Relaxed structures from a DFT study of C at the coincidence interface of Ir(111) with N-terminated WC-type TaN(0001)

They can include metastable forms and reference structures, such as a clean host or a free molecule. Learned potentials proposed many of the starting structures, and made any amorphous part.

A periodic cell (CIr93N52Ta39), relaxed in r2SCAN with the first 42 atoms held:
185
Lattice="10.8748 0 0 -5.4374 9.4178 0 -0.4424 0.3898 22.8331" pbc="T T T"
Ta 2.518 2.429 19.241
Ta 5.437 3.144 19.211
Ta 8.373 3.817 19.227
Ta 0.431 4.548 19.25
Ta 3.359 5.335 19.235
Ta 6.307 6.026 19.199
Ta -1.634 6.714 19.235
Ta -3.7 8.926 19.242
Ta 7.546 0.942 19.285
Ta -0.363 1.655 19.287
Ta 1.271 7.481 19.29
Ta 4.24 8.224 19.278
Ta -0.823 9.672 19.267
N 5.052 4.891 20.339
N -2.933 5.482 20.339
N 4.171 2.059 20.404
N 7.041 2.669 20.366
N -0.926 3.288 20.415
N 2.119 4.188 20.413
N -0.013 6.172 20.416
N 3.01 7.044 20.401
N 6.004 7.678 20.366
N -2.02 8.349 20.378
N 9.274 0.473 20.512
N 1.413 1.151 20.454
N 0.789 9.212 20.477
Ir 5.238 0.463 22.201
Ir -0.283 5.341 22.249
Ir -0.427 0.524 22.306
Ir 2.227 0.54 22.324
Ir 7.886 0.484 22.339
Ir 3.841 2.701 22.312
Ir 6.597 2.845 22.31
Ir -1.568 2.986 22.341
Ir 2.414 5.045 22.276
Ir 5.122 5.132 22.324
Ir -3.023 5.276 22.327
Ir 3.671 7.456 22.255
Ir -4.503 7.576 22.338
Ir -1.763 7.695 22.265
Ir 1.035 7.58 22.386
Ir 1.052 2.857 22.463
Ir 6.931 4.039 1.65
Ir -1.255 8.753 1.636
Ir 2.852 1.647 1.703
Ir 0.112 1.689 1.712
Ir 5.596 1.655 1.654
Ir 8.307 1.705 1.677
Ir 1.478 4.048 1.692
Ir 4.215 3.99 1.661
Ir -1.234 4.087 1.677
Ir 2.834 6.348 1.659
Ir -2.617 6.413 1.659
Ir 0.098 6.413 1.671
Ir 5.53 6.363 1.662
Ir -4.003 8.73 1.684
Ir 1.497 8.749 1.674
Ir 4.196 8.728 1.677
Ir 1.467 0.892 3.919
Ir 4.203 0.887 3.867
Ir 6.917 0.893 3.874
Ir 9.621 0.903 3.909
Ir 2.845 3.221 3.866
Ir 5.561 3.236 3.876
Ir 0.107 3.254 3.88
Ir 8.266 3.256 3.878
Ir -1.257 5.617 3.893
Ir 1.483 5.585 3.886
Ir 4.194 5.58 3.875
Ir 6.903 5.601 3.875
Ir 5.54 7.944 3.9
Ir -2.606 7.964 3.872
Ir 0.124 7.965 3.889
Ir 2.842 7.951 3.867
Ir 2.832 0.11 6.101
Ir 5.55 0.11 6.093
Ir -1.258 2.469 6.117
Ir 1.463 2.46 6.112
Ir 4.195 2.459 6.114
Ir 6.909 2.468 6.119
Ir -2.613 4.827 6.114
Ir 0.111 4.812 6.082
Ir 2.824 4.793 6.087
Ir 5.557 4.802 6.114
Ir -3.955 7.169 6.107
Ir -1.251 7.186 6.085
Ir 1.478 7.167 6.067
Ir 4.197 7.153 6.09
Ir -5.335 9.517 6.112
Ir 2.825 9.515 6.105
Ir 2.877 6.317 8.231
Ir 8.233 1.65 8.347
Ir 0.061 1.685 8.322
Ir 2.824 1.705 8.334
Ir 5.566 1.677 8.345
Ir 1.417 4.019 8.323
Ir 4.173 3.994 8.338
Ir 6.896 4.033 8.338
Ir -1.285 4.059 8.311
Ir -2.539 6.434 8.348
Ir 0.177 6.4 8.271
Ir 5.584 6.353 8.343
Ir 1.474 8.727 8.286
Ir 4.187 8.69 8.319
Ir -3.959 8.761 8.313
Ir -1.221 8.793 8.3
C 0.885 6.794 10.057
Ir 2.602 7.569 10.439
Ir -2.51 8.107 10.434
Ir 9.563 0.804 10.473
Ir 1.404 0.935 10.466
Ir 4.189 1.11 10.506
Ir 7.969 3.096 10.534
Ir -0.142 3.299 10.479
Ir 2.622 3.348 10.519
Ir 4.376 5.411 10.518
Ir 7.08 5.638 10.519
Ir 5.583 7.923 10.458
Ir 6.858 0.624 10.559
Ir -0.78 6.113 10.683
N 4.253 1.931 12.301
N 7.144 2.69 12.291
N 2.139 4.068 12.319
N 5.021 4.822 12.293
N -2.896 5.541 12.312
N 0.896 9.211 12.312
N 9.289 0.5 12.413
N 1.288 1.168 12.421
N -0.712 3.337 12.378
N 0.033 6.291 12.433
N 2.904 7.094 12.371
N 5.847 7.787 12.411
N -2.113 8.415 12.375
Ta 4.641 0.236 13.458
Ta 7.555 0.987 13.487
Ta -0.376 1.696 13.544
Ta 2.577 2.41 13.482
Ta 5.479 3.147 13.471
Ta 8.415 3.853 13.477
Ta 0.477 4.589 13.503
Ta 3.368 5.332 13.455
Ta 6.293 6.024 13.462
Ta -1.65 6.737 13.511
Ta 1.264 7.504 13.531
Ta 4.188 8.203 13.529
Ta -3.715 8.917 13.536
N 5.051 4.836 14.946
N 9.224 0.48 15.009
N 1.296 1.205 15.004
N 4.216 1.928 14.959
N 7.143 2.648 14.961
N -0.8 3.366 14.992
N 2.133 4.108 14.965
N -2.892 5.531 14.959
N 0.037 6.266 15.007
N 2.955 7.005 14.99
N 5.89 7.713 14.991
N -2.057 8.441 14.986
N 0.856 9.185 14.976
Ta 5.465 3.134 16.348
Ta 7.557 0.959 16.389
Ta -0.385 1.68 16.403
Ta 2.542 2.413 16.372
Ta 8.396 3.848 16.363
Ta 0.448 4.579 16.379
Ta 3.373 5.312 16.359
Ta 6.304 6.028 16.351
Ta -1.638 6.751 16.375
Ta 1.283 7.483 16.394
Ta 4.212 8.204 16.393
Ta -3.728 8.929 16.384
Ta -0.806 9.657 16.372
N 5.036 4.83 17.734
N -2.897 5.536 17.74
N 9.237 0.469 17.814
N 1.294 1.202 17.781
N 4.208 1.931 17.764
N 7.132 2.63 17.759
N -0.811 3.358 17.776
N 2.11 4.107 17.762
N 0.032 6.267 17.786
N 2.944 7.004 17.783
N 5.891 7.721 17.762
N -2.045 8.451 17.766
N 0.862 9.173 17.809

A periodic cell (CIr92N52Ta39), relaxed in r2SCAN with the first 42 atoms held:
184
Lattice="10.8748 0 0 -5.4374 9.4178 0 -0.4424 0.3898 22.8331" pbc="T T T"
Ta 2.518 2.429 19.241
Ta 5.437 3.144 19.211
Ta 8.373 3.817 19.227
Ta 0.431 4.548 19.25
Ta 3.359 5.335 19.235
Ta 6.307 6.026 19.199
Ta -1.634 6.714 19.235
Ta -3.7 8.926 19.242
Ta 7.546 0.942 19.285
Ta -0.363 1.655 19.287
Ta 1.271 7.481 19.29
Ta 4.24 8.224 19.278
Ta -0.823 9.672 19.267
N 5.052 4.891 20.339
N -2.933 5.482 20.339
N 4.171 2.059 20.404
N 7.041 2.669 20.366
N -0.926 3.288 20.415
N 2.119 4.188 20.413
N -0.013 6.172 20.416
N 3.01 7.044 20.401
N 6.004 7.678 20.366
N -2.02 8.349 20.378
N 9.274 0.473 20.512
N 1.413 1.151 20.454
N 0.789 9.212 20.477
Ir 5.238 0.463 22.201
Ir -0.283 5.341 22.249
Ir -0.427 0.524 22.306
Ir 2.227 0.54 22.324
Ir 7.886 0.484 22.339
Ir 3.841 2.701 22.312
Ir 6.597 2.845 22.31
Ir -1.568 2.986 22.341
Ir 2.414 5.045 22.276
Ir 5.122 5.132 22.324
Ir -3.023 5.276 22.327
Ir 3.671 7.456 22.255
Ir -4.503 7.576 22.338
Ir -1.763 7.695 22.265
Ir 1.035 7.58 22.386
Ir 1.052 2.857 22.463
Ir -1.237 8.752 1.645
Ir 0.128 1.694 1.719
Ir 2.869 1.652 1.713
Ir 5.611 1.657 1.658
Ir 8.324 1.705 1.676
Ir 1.497 4.049 1.7
Ir 4.227 3.996 1.669
Ir 6.943 4.04 1.653
Ir -1.217 4.087 1.688
Ir 2.844 6.348 1.68
Ir -2.601 6.414 1.665
Ir 0.115 6.411 1.678
Ir 5.553 6.361 1.677
Ir -3.989 8.732 1.692
Ir 1.509 8.747 1.682
Ir 4.211 8.732 1.699
Ir 1.504 0.899 3.918
Ir 4.235 0.885 3.878
Ir 6.941 0.893 3.885
Ir 9.646 0.906 3.912
Ir 2.871 3.23 3.883
Ir 5.589 3.239 3.883
Ir 0.134 3.266 3.913
Ir 8.294 3.257 3.886
Ir -1.223 5.612 3.907
Ir 1.503 5.589 3.918
Ir 4.212 5.585 3.904
Ir 6.937 5.598 3.893
Ir -2.565 7.96 3.892
Ir 0.155 7.959 3.914
Ir 2.86 7.953 3.886
Ir 5.565 7.954 3.916
Ir 0.146 0.119 6.102
Ir 2.878 0.11 6.107
Ir -1.217 2.472 6.128
Ir 1.502 2.482 6.124
Ir 4.239 2.464 6.118
Ir 6.959 2.472 6.133
Ir -2.567 4.821 6.125
Ir 2.854 4.809 6.138
Ir 5.593 4.81 6.115
Ir -3.927 7.172 6.096
Ir -1.207 7.157 6.128
Ir 1.505 7.159 6.126
Ir 4.225 7.158 6.112
Ir 0.163 9.517 6.126
Ir 2.866 9.509 6.122
Ir 0.125 4.806 6.171
Ir 0.127 1.69 8.309
Ir 2.868 1.707 8.337
Ir 8.295 1.662 8.324
Ir 6.955 4.046 8.321
Ir 5.62 6.352 8.323
Ir 4.246 8.718 8.312
Ir -3.915 8.759 8.292
Ir -1.161 8.775 8.318
Ir 5.622 1.663 8.354
Ir 1.512 4.028 8.361
Ir 4.245 3.994 8.357
Ir 2.87 6.331 8.363
Ir -2.5 6.396 8.352
Ir 0.176 6.376 8.359
Ir 1.533 8.65 8.377
Ir -1.084 3.991 9.047
Ir 1.457 0.944 10.442
Ir 5.646 7.948 10.445
Ir -2.522 8.132 10.437
Ir 9.635 0.92 10.504
Ir 4.226 1.063 10.502
Ir 7.758 3.021 10.549
Ir 2.741 3.309 10.514
Ir 4.418 5.422 10.519
Ir 7.109 5.64 10.52
Ir 2.988 7.77 10.474
Ir 6.828 0.557 10.574
Ir -1.017 6.096 10.595
C -1.138 2.994 10.88
N -0.792 3.337 12.174
N 2.076 4.066 12.229
N -0.002 6.267 12.246
N 4.231 1.923 12.298
N 5 4.818 12.311
N -2.964 5.549 12.344
N 2.896 7.085 12.32
N 0.863 9.19 12.31
N 9.242 0.517 12.413
N 1.251 1.185 12.386
N 7.054 2.667 12.356
N 5.835 7.785 12.413
N -2.153 8.406 12.375
Ta 0.442 4.583 13.414
Ta 3.319 5.326 13.431
Ta 7.521 0.971 13.501
Ta -0.398 1.699 13.516
Ta 2.541 2.419 13.455
Ta 5.425 3.143 13.499
Ta 8.361 3.85 13.471
Ta 6.247 6.026 13.477
Ta -1.66 6.727 13.477
Ta 1.225 7.475 13.46
Ta 4.165 8.213 13.523
Ta -3.755 8.934 13.537
Ta -0.837 9.64 13.46
N -0.825 3.367 14.929
N 2.106 4.108 14.927
N 0.016 6.263 14.945
N 9.203 0.475 15.004
N 1.27 1.206 14.989
N 4.186 1.925 14.96
N 7.115 2.643 14.972
N 5.02 4.837 14.955
N -2.916 5.524 14.956
N 2.926 7 14.966
N 5.859 7.718 14.992
N -2.077 8.438 14.978
N 0.831 9.169 14.967
Ta 0.43 4.578 16.34
Ta 3.349 5.311 16.347
Ta 7.539 0.953 16.39
Ta -0.402 1.681 16.386
Ta 2.521 2.412 16.361
Ta 5.443 3.132 16.355
Ta 8.381 3.846 16.353
Ta 6.284 6.028 16.353
Ta -1.654 6.746 16.358
Ta 1.264 7.477 16.369
Ta 4.191 8.203 16.389
Ta -3.746 8.928 16.381
Ta -0.825 9.651 16.368
N 5.02 4.831 17.734
N -2.905 5.535 17.736
N 9.23 0.47 17.811
N 1.282 1.203 17.776
N 4.192 1.929 17.763
N 7.124 2.629 17.76
N -0.818 3.361 17.762
N 2.091 4.107 17.75
N 0.021 6.261 17.77
N 2.928 7.001 17.777
N 5.879 7.722 17.762
N -2.056 8.446 17.762
N 0.851 9.166 17.805

A periodic cell (CIr93N52Ta39), relaxed in r2SCAN with the first 42 atoms held:
185
Lattice="10.8748 0 0 -5.4374 9.4178 0 -0.4424 0.3898 22.8331" pbc="T T T"
Ta 2.518 2.429 19.241
Ta 5.437 3.144 19.211
Ta 8.373 3.817 19.227
Ta 0.431 4.548 19.25
Ta 3.359 5.335 19.235
Ta 6.307 6.026 19.199
Ta -1.634 6.714 19.235
Ta -3.7 8.926 19.242
Ta 7.546 0.942 19.285
Ta -0.363 1.655 19.287
Ta 1.271 7.481 19.29
Ta 4.24 8.224 19.278
Ta -0.823 9.672 19.267
N 5.052 4.891 20.339
N -2.933 5.482 20.339
N 4.171 2.059 20.404
N 7.041 2.669 20.366
N -0.926 3.288 20.415
N 2.119 4.188 20.413
N -0.013 6.172 20.416
N 3.01 7.044 20.401
N 6.004 7.678 20.366
N -2.02 8.349 20.378
N 9.274 0.473 20.512
N 1.413 1.151 20.454
N 0.789 9.212 20.477
Ir 5.238 0.463 22.201
Ir -0.283 5.341 22.249
Ir -0.427 0.524 22.306
Ir 2.227 0.54 22.324
Ir 7.886 0.484 22.339
Ir 3.841 2.701 22.312
Ir 6.597 2.845 22.31
Ir -1.568 2.986 22.341
Ir 2.414 5.045 22.276
Ir 5.122 5.132 22.324
Ir -3.023 5.276 22.327
Ir 3.671 7.456 22.255
Ir -4.503 7.576 22.338
Ir -1.763 7.695 22.265
Ir 1.035 7.58 22.386
Ir 1.052 2.857 22.463
Ir 6.934 4.04 1.649
Ir -1.248 8.752 1.641
Ir 0.116 1.694 1.716
Ir 2.861 1.651 1.707
Ir 5.6 1.655 1.652
Ir 8.313 1.705 1.674
Ir 1.484 4.049 1.697
Ir 4.219 3.993 1.662
Ir -1.229 4.089 1.676
Ir 2.836 6.349 1.664
Ir -2.613 6.415 1.66
Ir 0.103 6.413 1.677
Ir 5.534 6.364 1.656
Ir -4.001 8.735 1.686
Ir 1.5 8.749 1.677
Ir 4.2 8.728 1.676
Ir 1.485 0.896 3.904
Ir 4.217 0.887 3.874
Ir 6.924 0.891 3.878
Ir 9.626 0.903 3.9
Ir 2.853 3.23 3.875
Ir 5.566 3.236 3.877
Ir 0.118 3.265 3.892
Ir 8.269 3.255 3.872
Ir -1.25 5.619 3.892
Ir 1.494 5.593 3.896
Ir 4.199 5.582 3.883
Ir 6.907 5.599 3.878
Ir 5.545 7.945 3.892
Ir -2.59 7.964 3.88
Ir 0.136 7.966 3.902
Ir 2.846 7.951 3.874
Ir 0.122 0.109 6.079
Ir 2.847 0.12 6.096
Ir 5.572 0.107 6.118
Ir -1.245 2.463 6.101
Ir 1.47 2.466 6.112
Ir 4.205 2.461 6.116
Ir 6.913 2.462 6.113
Ir -2.611 4.829 6.105
Ir 0.112 4.822 6.077
Ir 2.827 4.812 6.125
Ir 5.555 4.803 6.108
Ir -3.956 7.177 6.091
Ir -1.25 7.184 6.095
Ir 1.482 7.166 6.111
Ir 4.204 7.158 6.089
Ir 2.84 9.512 6.103
Ir 8.23 1.649 8.335
Ir 0.071 1.652 8.299
Ir 2.829 1.722 8.335
Ir 5.573 1.672 8.348
Ir -1.36 4.013 8.286
Ir 6.882 4.023 8.345
Ir 1.495 4.052 8.343
Ir 5.578 6.342 8.318
Ir 2.871 6.357 8.332
Ir -2.578 6.455 8.326
Ir 0.127 6.495 8.296
Ir 4.217 8.704 8.291
Ir -3.941 8.776 8.292
Ir -1.2 8.79 8.321
Ir 4.203 4.001 8.352
Ir 1.515 8.682 8.37
C 0.05 4.895 9.485
Ir -2.547 8.122 10.434
Ir 9.553 0.784 10.462
Ir 1.403 0.951 10.46
Ir 4.201 1.077 10.501
Ir 7.946 3.078 10.539
Ir 4.396 5.411 10.519
Ir 7.096 5.636 10.529
Ir 2.989 7.759 10.477
Ir 5.635 7.93 10.45
Ir 6.858 0.627 10.562
Ir -0.129 3.227 10.553
Ir 2.695 3.3 10.554
Ir -1.076 5.993 10.659
N 4.254 1.925 12.3
N 7.141 2.68 12.308
N 2.15 4.068 12.314
N 5.026 4.811 12.302
N -2.921 5.541 12.338
N 0.014 6.278 12.311
N 2.91 7.077 12.325
N 0.889 9.203 12.29
N 9.294 0.511 12.419
N 1.301 1.157 12.428
N -0.717 3.306 12.417
N 5.857 7.782 12.416
N -2.127 8.4 12.371
Ta 7.552 0.977 13.489
Ta 2.575 2.41 13.482
Ta 5.474 3.137 13.477
Ta 8.41 3.847 13.494
Ta 0.471 4.604 13.481
Ta 3.366 5.334 13.454
Ta 6.274 6.02 13.473
Ta -1.632 6.727 13.497
Ta 1.253 7.496 13.465
Ta 4.185 8.204 13.529
Ta -3.724 8.916 13.546
Ta -0.805 9.642 13.454
Ta -0.376 1.68 13.569
N 9.219 0.474 15.013
N 1.295 1.199 15.012
N 4.213 1.924 14.959
N 7.139 2.643 14.966
N -0.807 3.364 15.001
N 2.128 4.11 14.958
N 5.046 4.833 14.95
N -2.894 5.525 14.963
N 0.032 6.263 14.974
N 2.946 7.003 14.975
N 5.878 7.713 14.995
N -2.057 8.436 14.984
N 0.851 9.172 14.963
Ta 7.552 0.952 16.388
Ta -0.387 1.678 16.41
Ta 2.54 2.411 16.373
Ta 5.461 3.13 16.35
Ta 8.394 3.845 16.368
Ta 0.445 4.577 16.371
Ta 3.368 5.31 16.356
Ta 6.3 6.026 16.354
Ta -1.64 6.748 16.368
Ta 1.279 7.479 16.375
Ta 4.204 8.201 16.392
Ta -3.729 8.925 16.387
Ta -0.808 9.652 16.368
N 5.033 4.828 17.734
N -2.897 5.536 17.741
N 9.234 0.466 17.816
N 1.295 1.2 17.783
N 4.206 1.929 17.764
N 7.13 2.626 17.761
N -0.811 3.358 17.777
N 2.107 4.106 17.76
N 0.032 6.266 17.779
N 2.938 7.002 17.779
N 5.888 7.721 17.763
N -2.046 8.448 17.766
N 0.86 9.167 17.805

A periodic cell (CIr93N52Ta39), relaxed in r2SCAN with the first 42 atoms held:
185
Lattice="10.8748 0 0 -5.4374 9.4178 0 -0.4424 0.3898 22.8331" pbc="T T T"
Ta 2.518 2.429 19.241
Ta 5.437 3.144 19.211
Ta 8.373 3.817 19.227
Ta 0.431 4.548 19.25
Ta 3.359 5.335 19.235
Ta 6.307 6.026 19.199
Ta -1.634 6.714 19.235
Ta -3.7 8.926 19.242
Ta 7.546 0.942 19.285
Ta -0.363 1.655 19.287
Ta 1.271 7.481 19.29
Ta 4.24 8.224 19.278
Ta -0.823 9.672 19.267
N 5.052 4.891 20.339
N -2.933 5.482 20.339
N 4.171 2.059 20.404
N 7.041 2.669 20.366
N -0.926 3.288 20.415
N 2.119 4.188 20.413
N -0.013 6.172 20.416
N 3.01 7.044 20.401
N 6.004 7.678 20.366
N -2.02 8.349 20.378
N 9.274 0.473 20.512
N 1.413 1.151 20.454
N 0.789 9.212 20.477
Ir 5.238 0.463 22.201
Ir -0.283 5.341 22.249
Ir -0.427 0.524 22.306
Ir 2.227 0.54 22.324
Ir 7.886 0.484 22.339
Ir 3.841 2.701 22.312
Ir 6.597 2.845 22.31
Ir -1.568 2.986 22.341
Ir 2.414 5.045 22.276
Ir 5.122 5.132 22.324
Ir -3.023 5.276 22.327
Ir 3.671 7.456 22.255
Ir -4.503 7.576 22.338
Ir -1.763 7.695 22.265
Ir 1.035 7.58 22.386
Ir 1.052 2.857 22.463
Ir 6.938 4.04 1.649
Ir -1.244 8.752 1.641
Ir 0.12 1.692 1.716
Ir 2.862 1.65 1.707
Ir 5.604 1.655 1.654
Ir 8.316 1.704 1.673
Ir 1.487 4.047 1.698
Ir 4.222 3.992 1.661
Ir -1.226 4.088 1.679
Ir 2.841 6.348 1.658
Ir -2.609 6.415 1.661
Ir 0.108 6.413 1.675
Ir 5.536 6.365 1.654
Ir -3.998 8.733 1.685
Ir 1.503 8.747 1.674
Ir 4.202 8.727 1.679
Ir 1.492 0.897 3.91
Ir 4.223 0.885 3.873
Ir 6.929 0.892 3.878
Ir 9.635 0.895 3.892
Ir 2.859 3.228 3.875
Ir 5.572 3.237 3.875
Ir 0.124 3.266 3.893
Ir 8.277 3.253 3.872
Ir -1.241 5.619 3.892
Ir 1.5 5.592 3.89
Ir 4.204 5.584 3.875
Ir 6.917 5.6 3.873
Ir 5.553 7.944 3.892
Ir -2.582 7.963 3.882
Ir 0.141 7.966 3.903
Ir 2.852 7.952 3.873
Ir 0.131 0.112 6.086
Ir 2.861 0.112 6.101
Ir -1.241 2.447 6.087
Ir 1.489 2.465 6.116
Ir 4.214 2.46 6.116
Ir 6.922 2.468 6.117
Ir -2.599 4.827 6.106
Ir 0.135 4.822 6.1
Ir 2.84 4.815 6.113
Ir 5.557 4.811 6.095
Ir -3.946 7.176 6.085
Ir -1.223 7.179 6.106
Ir 1.496 7.165 6.101
Ir 4.208 7.162 6.092
Ir 0.145 9.521 6.122
Ir 2.847 9.511 6.104
Ir -1.267 4.049 8.229
Ir 8.233 1.646 8.335
Ir 0.091 1.676 8.302
Ir 2.853 1.698 8.33
Ir 1.475 4.047 8.331
Ir 4.193 3.999 8.338
Ir 6.879 4.037 8.299
Ir 2.847 6.332 8.35
Ir 0.16 6.405 8.31
Ir 5.582 6.353 8.312
Ir -2.551 6.456 8.319
Ir 4.223 8.71 8.293
Ir -3.937 8.773 8.29
Ir -1.181 8.774 8.327
Ir 5.59 1.668 8.36
Ir 1.51 8.662 8.355
C -1.602 4.303 10.191
Ir 5.635 7.929 10.447
Ir -2.532 8.129 10.442
Ir 9.575 0.81 10.465
Ir 1.426 0.929 10.461
Ir 4.217 1.079 10.508
Ir 0.008 3.224 10.502
Ir 2.69 3.322 10.526
Ir 4.405 5.41 10.511
Ir 7.06 5.688 10.54
Ir 2.99 7.776 10.476
Ir 6.828 0.561 10.559
Ir 7.794 3.103 10.559
Ir -0.983 6.069 10.588
N 4.252 1.922 12.307
N 7.104 2.661 12.334
N 2.153 4.06 12.306
N 5.012 4.816 12.31
N 0.023 6.283 12.291
N 2.904 7.084 12.323
N 0.886 9.197 12.31
N 9.279 0.517 12.415
N 1.301 1.164 12.425
N -0.671 3.292 12.402
N -2.975 5.567 12.365
N 5.842 7.783 12.42
N -2.131 8.401 12.376
Ta 7.543 0.977 13.503
Ta 2.573 2.409 13.48
Ta 5.456 3.142 13.495
Ta 8.402 3.856 13.477
Ta 0.46 4.614 13.466
Ta 3.353 5.337 13.451
Ta 6.254 6.025 13.489
Ta -1.646 6.726 13.493
Ta 1.247 7.498 13.472
Ta 4.175 8.212 13.53
Ta -3.735 8.918 13.546
Ta -0.813 9.641 13.462
Ta -0.383 1.68 13.561
N 9.21 0.477 15.016
N 1.287 1.2 15.011
N 4.205 1.923 14.965
N 7.133 2.648 14.97
N -0.819 3.37 14.992
N 2.12 4.11 14.953
N 5.033 4.835 14.959
N -2.9 5.525 14.967
N 0.023 6.264 14.969
N 2.938 7.004 14.976
N 5.869 7.718 15
N -2.065 8.435 14.984
N 0.844 9.172 14.971
Ta 7.547 0.954 16.391
Ta -0.393 1.68 16.407
Ta 2.533 2.412 16.372
Ta 5.456 3.132 16.355
Ta 8.389 3.847 16.365
Ta 0.44 4.578 16.365
Ta 3.361 5.311 16.356
Ta 6.295 6.027 16.358
Ta -1.645 6.748 16.366
Ta 1.273 7.48 16.377
Ta 4.199 8.203 16.394
Ta -3.736 8.927 16.388
Ta -0.814 9.652 16.372
N 5.028 4.83 17.736
N -2.9 5.536 17.741
N 9.232 0.468 17.816
N 1.291 1.201 17.783
N 4.201 1.929 17.765
N 7.128 2.628 17.762
N -0.814 3.36 17.775
N 2.102 4.107 17.759
N 0.028 6.266 17.778
N 2.935 7.002 17.78
N 5.884 7.722 17.764
N -2.05 8.448 17.766
N 0.857 9.168 17.807

A periodic cell (CIr93N52Ta39), relaxed in r2SCAN with the first 42 atoms held:
185
Lattice="10.8748 0 0 -5.4374 9.4178 0 -0.4424 0.3898 22.8331" pbc="T T T"
Ta 2.518 2.429 19.241
Ta 5.437 3.144 19.211
Ta 8.373 3.817 19.227
Ta 0.431 4.548 19.25
Ta 3.359 5.335 19.235
Ta 6.307 6.026 19.199
Ta -1.634 6.714 19.235
Ta -3.7 8.926 19.242
Ta 7.546 0.942 19.285
Ta -0.363 1.655 19.287
Ta 1.271 7.481 19.29
Ta 4.24 8.224 19.278
Ta -0.823 9.672 19.267
N 5.052 4.891 20.339
N -2.933 5.482 20.339
N 4.171 2.059 20.404
N 7.041 2.669 20.366
N -0.926 3.288 20.415
N 2.119 4.188 20.413
N -0.013 6.172 20.416
N 3.01 7.044 20.401
N 6.004 7.678 20.366
N -2.02 8.349 20.378
N 9.274 0.473 20.512
N 1.413 1.151 20.454
N 0.789 9.212 20.477
Ir 5.238 0.463 22.201
Ir -0.283 5.341 22.249
Ir -0.427 0.524 22.306
Ir 2.227 0.54 22.324
Ir 7.886 0.484 22.339
Ir 3.841 2.701 22.312
Ir 6.597 2.845 22.31
Ir -1.568 2.986 22.341
Ir 2.414 5.045 22.276
Ir 5.122 5.132 22.324
Ir -3.023 5.276 22.327
Ir 3.671 7.456 22.255
Ir -4.503 7.576 22.338
Ir -1.763 7.695 22.265
Ir 1.035 7.58 22.386
Ir 1.052 2.857 22.463
Ir -1.246 8.753 1.643
Ir 0.117 1.698 1.718
Ir 2.859 1.653 1.702
Ir 5.6 1.657 1.655
Ir 8.312 1.708 1.677
Ir 1.484 4.049 1.7
Ir 4.22 3.992 1.663
Ir 6.936 4.04 1.65
Ir -1.229 4.089 1.683
Ir 2.836 6.349 1.663
Ir -2.611 6.415 1.663
Ir 0.104 6.413 1.678
Ir 5.535 6.364 1.662
Ir -3.999 8.734 1.687
Ir 4.198 8.731 1.684
Ir 1.499 8.751 1.676
Ir 1.486 0.903 3.912
Ir 4.217 0.892 3.875
Ir 6.927 0.896 3.879
Ir 9.634 0.906 3.899
Ir 2.856 3.233 3.883
Ir 5.57 3.24 3.88
Ir 0.117 3.267 3.899
Ir 8.275 3.259 3.884
Ir -1.247 5.62 3.902
Ir 1.491 5.592 3.9
Ir 4.202 5.586 3.88
Ir 6.912 5.603 3.882
Ir -2.591 7.966 3.882
Ir 0.133 7.97 3.903
Ir 2.848 7.955 3.876
Ir 5.55 7.95 3.891
Ir 0.129 0.116 6.093
Ir 2.851 0.116 6.095
Ir 5.573 0.105 6.12
Ir -1.247 2.477 6.121
Ir 1.474 2.47 6.118
Ir 4.207 2.463 6.115
Ir 6.922 2.472 6.12
Ir -2.603 4.826 6.12
Ir 0.123 4.826 6.119
Ir 2.832 4.814 6.11
Ir 5.564 4.804 6.112
Ir -3.946 7.174 6.1
Ir -1.233 7.182 6.11
Ir 1.487 7.17 6.083
Ir 4.21 7.173 6.09
Ir 2.849 9.518 6.107
Ir 0.071 1.695 8.318
Ir 2.839 1.708 8.332
Ir 8.234 1.656 8.346
Ir 1.424 4.008 8.347
Ir 6.896 4.027 8.335
Ir 2.912 6.284 8.293
Ir -2.551 6.443 8.344
Ir 5.574 6.352 8.327
Ir 4.249 8.724 8.292
Ir -3.935 8.767 8.299
Ir -1.223 8.801 8.319
Ir 1.47 8.762 8.329
Ir 5.563 1.691 8.361
Ir 4.191 3.986 8.362
Ir -1.295 4.082 8.37
Ir 0.104 6.372 8.386
C 1.511 7.103 9.493
Ir -2.508 8.106 10.442
Ir 9.584 0.801 10.472
Ir 1.424 0.945 10.464
Ir 4.198 1.088 10.512
Ir 8.017 3.128 10.539
Ir -0.093 3.252 10.498
Ir 2.646 3.323 10.53
Ir 4.415 5.4 10.528
Ir 7.081 5.647 10.53
Ir 2.964 7.799 10.523
Ir 5.652 7.929 10.451
Ir 6.875 0.707 10.585
Ir -1.124 5.841 10.588
N 4.248 1.926 12.306
N 7.14 2.683 12.293
N 2.144 4.064 12.306
N 5.02 4.804 12.311
N -2.935 5.534 12.336
N -0.01 6.256 12.254
N 0.885 9.214 12.292
N 9.295 0.525 12.426
N 1.293 1.156 12.425
N -0.708 3.3 12.381
N 2.906 7.082 12.363
N 5.863 7.791 12.421
N -2.125 8.403 12.37
Ta 7.548 0.975 13.49
Ta 2.574 2.407 13.482
Ta 5.477 3.135 13.477
Ta 8.413 3.839 13.486
Ta 0.462 4.604 13.455
Ta 3.361 5.327 13.455
Ta 6.27 6.015 13.478
Ta -1.64 6.717 13.471
Ta 1.227 7.485 13.455
Ta 4.179 8.198 13.524
Ta -3.722 8.914 13.547
Ta -0.806 9.644 13.456
Ta -0.374 1.687 13.565
N 9.215 0.472 15.012
N 1.295 1.198 15.009
N 4.211 1.922 14.961
N 7.139 2.64 14.962
N -0.808 3.362 14.991
N 2.126 4.109 14.953
N 5.044 4.831 14.953
N -2.897 5.522 14.959
N 0.022 6.261 14.956
N 2.942 6.999 14.979
N 5.875 7.709 14.994
N -2.059 8.432 14.981
N 0.847 9.168 14.96
Ta 7.551 0.95 16.388
Ta -0.389 1.677 16.407
Ta 2.538 2.41 16.371
Ta 5.46 3.128 16.35
Ta 8.393 3.844 16.364
Ta 0.443 4.576 16.362
Ta 3.365 5.309 16.356
Ta 6.299 6.024 16.354
Ta -1.643 6.746 16.36
Ta 1.276 7.477 16.371
Ta 4.202 8.2 16.392
Ta -3.731 8.923 16.386
Ta -0.81 9.65 16.368
N 5.031 4.828 17.734
N -2.897 5.535 17.739
N 9.234 0.466 17.815
N 1.293 1.199 17.782
N 4.205 1.928 17.764
N 7.13 2.626 17.76
N -0.811 3.358 17.774
N 2.103 4.106 17.758
N 0.029 6.265 17.775
N 2.935 7.001 17.778
N 5.887 7.72 17.763
N -2.047 8.446 17.764
N 0.859 9.165 17.805
